Relaxed structures: amorphous Si63B37 oxynitride with 27% N

A learned potential made each cell by melting and quenching, and DFT then relaxed it at 0 K.

A cell of the glass, with its volume free (B14N16O45Si24), relaxed in r2SCAN+rVV10:
99
Lattice="11.2867 0 0 0 11.2867 0 0 0 11.2867" pbc="T T T"
O 9.996 6.909 0.213
O 5.26 8.344 0.186
Si 8.761 3.467 0.285
O 8.282 5.004 0.292
Si 0.311 7.097 0.301
O 5.131 1.59 0.375
O 0.187 1.631 0.477
O 7.452 2.651 0.681
O 0.513 8.677 0.66
Si 6.672 8.707 0.882
Si 8.749 6.33 1.055
O 7.544 7.371 1.128
B 11.233 2.718 1.254
O 9.98 3.264 1.336
Si 6.226 1.981 1.516
O 0.875 6.116 1.487
O 0.961 3.27 1.978
O 6.925 0.684 2.183
O 6.454 9.444 2.311
O 9.276 5.964 2.55
N 5.456 2.884 2.694
B 1.47 6.168 2.696
O 1.637 7.555 3.143
Si 7.192 10.678 3.074
B 0.845 3.842 3.186
O 8.805 10.363 3.163
B 4.442 2.993 3.463
N 1.699 5.023 3.528
B 9.448 9.275 3.634
O 10.83 9.315 3.809
O 8.757 8.115 3.939
Si 9.351 6.579 4.033
N 3.981 7.431 4.034
O 0.02 3.241 4.107
B 2.728 7.862 4.168
O 3.409 3.12 4.263
Si 0.487 8.117 4.33
O 10.9 6.78 4.523
O 6.73 10.961 4.607
Si 2.621 4.455 4.897
N 8.6 5.629 5.18
N 1.852 8.393 5.272
Si 4.37 6.808 5.515
O 3.792 5.269 5.598
Si 0.083 3.226 5.739
O 1.518 3.975 6
N 5.966 6.884 6.017
B 8.89 4.636 6.223
Si 6.836 10.667 6.198
O 9.957 3.808 6.303
Si 7.507 6.291 6.328
O 0.164 1.747 6.384
O 5.884 9.36 6.438
B 6.489 8.157 6.458
B 2.346 8.121 6.61
O 3.588 7.584 6.765
N 7.878 7.882 6.828
N 8.431 10.286 6.766
B 8.864 8.881 6.873
O 10.222 8.568 7.01
O 6.18 0.559 7.096
N 7.819 4.887 7.225
O 0.345 10.711 7.61
Si 11.094 0.95 7.759
N 1.597 8.215 7.83
B 6.807 4.169 7.943
Si 0.148 9.122 7.954
B 8.799 10.886 8.045
N 9.405 0.932 8.12
O 5.572 4.763 8.242
N 7.071 2.818 8.282
Si 6.146 1.392 8.488
O 0.132 4.509 8.468
N 2.838 5.567 8.861
Si 8.414 2 9.025
O 4.654 1.469 9.066
N 0.501 1.785 9.095
Si 2.344 7.284 9.118
O 8.636 10.06 9.128
Si 4.426 5.059 9.365
Si 11.044 3.278 9.523
Si 1.292 5.119 9.522
O 11.009 8.963 9.492
O 7.284 0.887 9.596
O 3.512 8.087 9.912
N 9.393 3.027 10.003
N 1.068 6.689 10.143
O 4.231 3.743 10.31
O 5.032 6.281 10.288
Si 4.179 2.13 10.49
B 8.612 10.052 10.509
Si 1.175 1.164 10.563
O 0.819 3.965 10.631
B 4.619 7.56 10.563
O 1.1 10.846 10.627
O 2.684 1.637 10.786
Si 11.232 9.758 10.875
O 7.482 9.659 11.14
O 9.756 10.33 11.245

A cell of the glass, with its volume free (B15N17O45Si24), relaxed in r2SCAN+rVV10:
101
Lattice="10.9752 0 0 0 10.9752 0 0 0 10.9752" pbc="T T T"
N 4.096 2.537 0.119
O 8.6 4.196 0.148
Si 7.018 4.206 0.164
O 6.479 2.708 0.382
B 9.869 9.126 0.418
Si 10.013 3.544 0.514
O 9.935 1.944 0.582
O 1.643 5.59 0.628
O 1.825 2.579 0.75
O 7.078 7.926 0.752
N 10.769 10.271 0.752
O 5.057 10.82 0.832
Si 1.41 9.638 0.9
Si 5.979 6.794 1.115
O 9.933 8.003 1.192
O 6.568 5.287 1.297
Si 9.893 0.609 1.447
Si 3.232 2.933 1.546
O 2.516 10.662 1.535
B 2.16 5.409 1.823
O 8.32 0.157 1.865
Si 4.005 0.043 2.01
N 1.224 8.351 2.01
O 10.346 4.073 2.069
B 10.836 7.983 2.229
N 3.072 4.35 2.386
O 5.241 7.204 2.477
O 3.752 1.715 2.573
B 2.185 7.732 2.892
N 2.258 6.316 2.951
O 10.182 0.92 3.083
B 9.559 4.154 3.116
B 3.3 5.41 3.391
Si 8.686 0.294 3.482
O 10.397 7.77 3.508
O 3.055 8.485 3.6
N 4.457 10.719 3.634
N 8.772 4.198 4.117
Si 5.434 6.775 4.061
O 8.88 9.792 4.115
Si 3.778 1.227 4.231
O 4.292 5.619 4.286
O 6.869 6.112 4.271
O 7.689 1.038 4.536
Si 4.049 9.301 4.546
O 2.229 0.978 4.638
Si 10.098 8.887 4.652
N 5.323 8.24 4.963
O 4.596 2.301 5.072
Si 7.699 4.978 5.117
N 0.448 9.73 5.421
Si 1.792 10.745 5.684
O 6.587 3.973 5.775
B 6.382 8.764 5.813
O 3.2 9.885 5.803
O 6.45 10.131 5.885
Si 7.286 0.536 6.066
N 9.701 8.044 6.086
O 8.505 5.877 6.241
Si 5.49 2.925 6.339
B 8.513 7.254 6.324
N 7.225 7.904 6.628
O 1.423 7.613 6.736
Si 0.179 8.593 6.755
O 8.644 0.348 6.924
N 6.293 1.581 7.029
O 1.628 0.467 7.134
O 2.12 2.802 7.17
O 2.806 5.573 7.273
O 4.52 3.607 7.435
B 1.964 1.601 7.814
Si 2.988 4.073 7.808
B 6.649 7.302 7.786
O 5.493 6.483 7.851
Si 2.013 6.821 8.036
B 8.916 0.876 8.202
O 0.093 9.329 8.225
B 6.567 1.465 8.484
B 10.683 10.537 8.517
O 3.08 7.94 8.667
N 10.185 0.722 8.774
O 7.864 1.45 8.9
N 0.852 6.36 9.082
N 7.207 7.313 9.141
O 2.209 1.428 9.174
Si 5.89 6.214 9.426
N 5.525 1.291 9.52
N 2.529 4.093 9.46
B 2.99 8.956 9.555
O 3.979 9.917 9.556
O 6.372 4.693 9.714
O 6.561 9.816 9.886
Si 1.23 5.134 10.061
Si 5.243 10.692 10.149
Si 2.59 2.591 10.231
Si 7.49 8.548 10.267
O 0.04 4.052 10.383
O 8.977 9.186 10.376
O 1.951 9.107 10.451
B 5.402 2.215 10.652
O 5.019 6.699 10.737

A cell of the glass, with its volume free (B14N16O45Si24), relaxed in r2SCAN+rVV10:
99
Lattice="10.899 0 0 0 10.899 0 0 0 10.899" pbc="T T T"
O 3.308 4.061 0.155
Si 3.305 9.106 0.339
O 10.274 0.925 0.431
O 8.593 3.96 0.364
O 1.102 5.817 0.551
N 1.719 8.329 0.689
N 5.957 3.294 0.755
N 0.606 3.535 0.8
Si 4.717 4.492 0.764
Si 0.595 1.817 0.973
O 6.27 7.742 0.951
B 0.227 4.861 1.056
O 6.739 10.204 1.174
B 8.735 4.62 1.54
O 4.282 9.316 1.626
N 9.977 5.296 1.789
Si 5.881 9.031 1.914
B 1.278 8.22 2.067
Si 6.293 3.624 2.395
O 0.714 1.308 2.494
N 4.835 4.565 2.527
N 7.673 4.659 2.503
N 10.843 7.872 2.688
O 2.175 8.526 3.037
Si 10.012 6.401 3.072
O 6.462 2.309 3.304
O 3.54 6.369 3.399
O 8.475 6.796 3.402
B 10.757 1.536 3.544
B 7.646 5.701 3.481
O 6.145 8.803 3.529
O 9.548 0.923 3.679
B 4.274 5.238 3.666
B 10.583 8.776 3.737
Si 2.745 7.543 4.185
O 2.647 2.055 4.361
O 10.504 5.61 4.431
O 0.267 2.458 4.471
O 6.791 5.604 4.506
B 5.911 2.216 4.553
O 4.887 1.349 4.717
B 1.556 2.848 4.682
N 10.335 9.533 4.736
O 7.742 10.221 4.948
Si 9.253 10.801 4.936
B 3.562 1.297 5.027
N 4.486 4.78 5.079
O 3.588 8.556 5.051
Si 6.597 9.113 5.13
O 1.674 6.858 5.162
N 1.809 4.118 5.29
O 6.411 3.04 5.546
Si 0.819 5.517 5.49
Si 6.115 4.653 5.62
O 3.173 0.522 6.109
Si 3.305 4.199 6.144
O 5.424 9.797 6.057
O 6.972 7.857 6.177
O 9.395 0.817 6.27
Si 4.155 8.881 6.505
O 3.717 2.839 6.935
N 6.644 5.302 7.108
O 0.503 5.593 7.094
O 8.561 3.163 7.32
O 3.073 5.233 7.364
Si 6.266 6.986 7.442
N 4.623 7.451 7.379
Si 3.63 1.296 7.476
Si 8.729 1.549 7.531
O 3.053 9.221 7.694
O 7.354 0.779 7.924
O 5.041 0.871 8.065
Si 7.835 4.451 8.063
Si 1.714 5.456 8.194
B 6.214 0.444 8.587
O 2.551 1.083 8.631
Si 3.448 7.865 8.601
N 8.915 5.55 8.699
O 9.7 1.257 8.819
N 2.039 6.913 9.064
O 6.58 7.264 9.075
O 6.937 3.712 9.209
O 1.468 4.171 9.161
B 9.633 6.397 9.318
O 6.152 10.615 9.768
B 2.476 0.745 9.959
O 10.427 7.234 9.958
N 4.199 8.164 10.111
Si 9.121 0.763 10.247
Si 5.625 7.246 10.427
O 8.434 10.196 10.37
Si 1.11 7.134 10.501
O 2.877 10.445 10.457
O 7.823 1.654 10.648
Si 1.905 3.455 10.561
Si 7.299 3.168 10.662
O 5.196 5.719 10.732
B 7.1 10.352 10.744
N 1.921 1.748 10.794

A cell of the glass, with its volume free (B14N18O46Si26), relaxed in r2SCAN+rVV10:
104
Lattice="10.9076 0 0 0 10.9076 0 0 0 10.9076" pbc="T T T"
O 2.743 1.681 0.241
Si 1.398 4.831 0.249
O 9.695 4.976 0.307
O 9.061 0.713 0.354
O 0.742 8.287 0.412
O 4.868 6.024 0.533
N 7.129 4.643 0.682
O 0.983 3.412 0.84
O 5.156 1.264 1.275
Si 1.628 2.039 1.387
Si 8.701 4.27 1.389
Si 6.13 5.784 1.479
O 1.27 5.891 1.46
O 0.359 1.046 1.601
Si 5.933 8.86 1.61
Si 0.589 7.341 1.718
Si 9.676 1.261 1.755
O 6.914 10.151 1.797
O 9.202 2.816 1.924
O 9.926 7.149 2.061
N 6.566 7.358 2.104
O 4.565 9.194 2.448
O 8.792 5.171 2.74
O 2.278 2.157 2.828
O 9.035 0.384 2.948
Si 4.981 1.342 2.92
O 1.362 8.002 2.941
B 9.606 6.222 3.03
O 4.729 2.946 3.14
N 5.947 5.376 3.146
Si 7.548 10.707 3.188
B 6.305 6.761 3.417
B 3.733 9.758 3.446
N 3.691 0.313 3.514
N 6.458 0.983 3.858
B 2.625 1.359 3.955
B 2.1 7.669 4.036
O 7.66 9.321 4.035
Si 5.175 4.189 4.096
O 10.147 6.314 4.27
N 3.079 8.735 4.368
O 6.37 7.399 4.637
N 1.854 6.44 4.849
O 4.054 5.02 4.852
B 6.923 8.61 4.927
N 2.209 1.673 5.216
O 6.006 3.41 5.249
Si 0.345 5.572 5.203
Si 6.744 1.981 5.293
O 8.32 2.382 5.328
N 10.821 3.822 5.261
Si 0.881 2.365 5.853
Si 3.134 5.83 5.891
O 10.579 1.234 5.99
Si 9.25 3.543 5.998
Si 3.28 8.784 6.055
N 6.839 9.184 6.28
O 9.353 10.18 6.285
O 8.236 4.84 6.428
O 4.27 10.045 6.36
N 3.848 7.24 6.632
B 10.378 0.099 6.686
N 6.135 1.17 6.746
O 0.054 6.022 6.733
O 8.879 7.579 6.814
O 1.887 9.06 6.834
Si 5.756 10.364 6.798
Si 8.397 9.086 6.991
N 2.62 4.787 7.067
B 1.883 3.849 7.518
N 1.03 2.788 7.626
N 9.435 3.235 7.72
Si 10.042 6.867 7.706
O 0.185 10.677 7.82
B 4.216 7.241 8.005
Si 8.408 4.596 8.054
Si 0.977 9.302 8.133
B 10.641 2.7 8.303
O 10.875 8.058 8.388
Si 6.141 1.297 8.497
O 4.351 8.486 8.6
O 8.294 9.434 8.604
N 5.998 10.4 8.59
O 4.372 6.159 8.828
N 9.288 5.841 8.867
B 7.499 10.481 8.859
N 7.77 0.952 9.009
O 7.031 4.381 8.971
O 10.478 2.006 9.484
O 1.819 9.324 9.506
O 5.089 1.915 9.58
Si 4.979 9.458 9.683
O 0.555 5.362 9.841
Si 8.96 1.664 9.975
B 10.1 5.413 9.992
B 7.312 4.054 10.289
Si 3.747 6.112 10.319
O 4.037 10.566 10.347
O 8.228 3.029 10.432
O 2.889 4.764 10.543
B 1.801 8.341 10.461
O 2.838 7.442 10.575
Si 4.239 1.185 10.85
O 5.756 8.734 10.884

A cell of the glass, with its volume free (B15N17O45Si24), relaxed in r2SCAN+rVV10:
101
Lattice="11.2182 0 0 0 11.2182 0 0 0 11.2182" pbc="T T T"
B 0.636 4.682 0.04
Si 2.378 0.437 0.194
B 5.45 0.626 0.41
O 9.16 8.932 0.435
O 8.555 4.389 0.653
B 8.086 8.109 0.697
N 11.013 5.111 0.983
B 9.688 4.455 1.318
N 6.167 0.155 1.436
O 1.871 0.44 1.728
O 8.476 1.786 1.909
N 7.443 8.141 1.995
O 11.097 1.562 2.234
B 0.63 0.42 2.318
Si 7.488 0.541 2.28
B 6.276 7.534 2.42
O 9.821 3.869 2.543
B 0.162 5.348 2.461
O 8.591 10.541 2.541
Si 9.74 2.255 2.776
O 1.153 4.588 2.972
O 10.589 6.321 3.022
N 5.226 7.07 2.982
O 0.16 10.526 2.979
Si 8.155 9.158 3.225
B 10.571 7.5 3.726
O 7 0.892 3.819
O 9.445 8.313 3.776
O 4.599 10.959 4.165
B 1.345 4.285 4.324
O 6.985 9.546 4.313
Si 0.603 9.713 4.312
O 9.633 2.143 4.369
N 0.559 7.987 4.354
Si 4.713 6.859 4.538
O 2.145 10.058 4.48
Si 6.173 10.973 4.592
O 1.346 2.994 4.752
O 3.214 7.445 4.778
Si 3.306 10.931 5.141
O 4.841 5.31 5.168
N 1.466 5.361 5.224
Si 1.725 7.07 5.265
O 2.6 1.15 5.489
O 7.165 2.668 5.548
Si 8.613 1.908 5.59
O 10.912 10.205 5.554
B 1.533 1.993 5.693
O 8.653 0.319 5.833
O 5.766 7.404 5.752
O 6.128 0.146 6.182
Si 5.827 5.886 6.37
O 7.287 5.151 6.492
N 3.79 10.136 6.547
Si 9.681 10.539 6.535
N 0.6 1.79 6.8
Si 7.437 3.565 6.883
Si 1.256 5.253 6.901
N 9.047 2.84 7.03
N 1.51 6.971 7.042
O 8.854 9.242 7.015
O 11.084 4.512 7.264
Si 5.282 10.596 7.31
Si 10.683 2.953 7.549
B 0.46 0.531 7.582
O 10.353 0.127 7.771
O 2.341 4.412 7.795
O 5.126 5.742 7.834
O 6.189 3.326 7.949
O 6.302 9.513 7.946
Si 2.999 10.327 8.052
Si 7.783 8.959 8.2
N 1.376 10.861 8.259
O 7.689 7.346 8.375
N 4.342 0.061 8.606
Si 1.911 7.626 8.573
O 3.033 8.788 8.629
Si 5.522 4.535 8.865
O 11.096 2.604 9.133
Si 2.657 4.797 9.336
O 0.622 8.36 9.28
O 2.422 6.387 9.531
O 4.12 4.18 9.646
O 9.099 5.331 9.584
Si 7.796 6.366 9.642
O 8.346 9.646 9.551
Si 0.712 9.954 9.651
B 4.709 0.629 9.839
N 8.215 2.521 9.941
N 6.726 5.043 9.912
B 7.153 1.768 10.035
B 0.918 2.644 10.003
N 6.025 1.08 10.245
Si 8.158 4.121 10.305
O 10.503 10.33 10.298
N 1.422 4.068 10.362
B 9.342 9.631 10.487
O 1.517 1.605 10.586
O 1.848 10.251 10.769
O 7.651 7.238 10.988
N 4.028 0.621 11.131

A cell of the glass, with its volume free (B14N16O45Si24), relaxed in r2SCAN+rVV10:
99
Lattice="11.0169 0 0 0 11.0169 0 0 0 11.0169" pbc="T T T"
O 6.02 1.984 0.331
O 7.567 4.282 0.289
Si 0.034 5.448 0.429
N 5.901 10.618 0.732
B 2.676 4.929 0.84
O 10.351 6.885 0.769
Si 9.175 10.335 0.845
O 10.095 4.25 0.987
N 6.432 7.993 0.955
N 0.052 10.412 1.114
B 5.973 0.913 1.198
O 1.461 5.422 1.206
O 3.845 5.534 1.28
Si 8.571 4.211 1.561
Si 6.656 9.445 1.834
N 8.246 9.943 2.123
O 5.697 3.807 2.348
O 8.154 2.849 2.362
B 0.381 10.08 2.392
O 6.027 1.191 2.542
Si 4.614 4.979 2.578
O 8.407 5.396 2.666
Si 6.637 2.618 2.957
O 5.698 9.354 3.2
O 5.329 6.152 3.427
O 3.388 10.06 3.424
O 3.425 4.349 3.515
N 0.845 9.852 3.642
B 4.588 9.493 3.937
B 8.481 5.24 4.029
B 2.255 10.552 3.956
O 6.694 2.596 4.562
O 9.684 5.292 4.657
N 2.066 0.592 4.883
N 7.363 4.944 4.875
Si 5.94 5.835 4.913
O 0.937 6.026 4.929
Si 3.507 4.551 5.118
Si 0.325 9.089 5.205
B 1.963 6.841 5.295
O 4.459 9.085 5.264
B 7.197 3.554 5.389
N 9.978 8.04 5.361
O 1.722 8.192 5.428
O 3.121 6.147 5.47
Si 10.507 6.342 5.529
B 2.357 1.805 5.615
O 5.032 4.682 5.66
O 5.905 7.238 5.673
N 2.877 3.143 5.805
B 1.19 0.391 6.103
B 4.875 8.056 6.062
N 0.25 10.386 6.41
O 7.604 3.094 6.59
N 1.572 1.486 6.886
Si 9.335 7.879 6.998
N 10.369 6.487 7.259
O 4.297 7.838 7.296
Si 2.2 2.945 7.385
O 7.823 7.422 7.386
O 1.091 4.119 7.57
O 1.898 6.934 7.933
O 9.584 9.144 7.924
Si 10.436 10.512 8.001
Si 8.062 3.543 8.054
O 9.657 3.658 8.084
O 9.231 0.574 8.269
O 7.401 4.998 8.335
Si 3.455 7.026 8.4
Si 0.456 6.628 8.582
O 3.809 5.467 8.682
Si 7.551 6.537 8.723
N 3.123 2.752 8.789
Si 0.025 3.927 8.799
N 7.586 2.455 9.269
O 0.428 10.655 9.293
O 6.793 10.859 9.428
Si 8.12 0.826 9.469
O 0.112 7.893 9.537
Si 3.891 4.104 9.553
O 6.228 7.015 9.574
O 0.501 2.671 9.703
N 0.241 5.329 9.722
O 8.759 6.763 9.756
O 3.505 7.829 9.8
O 4.642 9.893 9.792
O 5.433 4.013 9.913
B 3.538 9.157 10.146
Si 2.059 2.513 10.184
B 5.792 10.451 10.306
Si 6.66 3.178 10.508
Si 9.821 7.727 10.5
O 9.205 9.162 10.715
Si 1.189 10.692 10.742
B 6.3 7.501 10.809
O 2.409 9.638 10.775
O 8.87 0.646 10.918
N 2.832 3.856 10.926
O 1.962 1.107 10.973
